Relaxed point defects in RhIrO4 (Cmmm)

Each is one defect in a periodic cell, named by the atoms that it adds and removes. Nearby atoms may have rearranged, and its site needn't be the most stable one. Unless it was free, the lattice is the bulk crystal's, which may come from another functional.

One interstitial Li atom (Ir2LiO8Rh2, net moment 2 μB), relaxed in r2SCAN with the lattice free:
13
Lattice="-3.2338 -3.2164 -3.1267 -3.2746 3.2576 -3.1267 3.2338 3.2163 -3.1267" pbc="T T T"
O -3.367 1.991 -7.823
Rh -6.453 0.083 -6.229
O -1.998 0.111 -6.243
O -1.299 3.134 -6.243
Ir -3.247 -0.023 -4.684
Ir -0.05 3.269 -4.684
O 0.066 1.287 -4.649
O -3.363 1.959 -4.649
Li 1.606 1.602 -3.629
Rh -0.077 -0.054 -3.102
O -2.051 0.044 -3.112
O -1.246 3.201 -3.112
O 0.07 1.255 -1.57
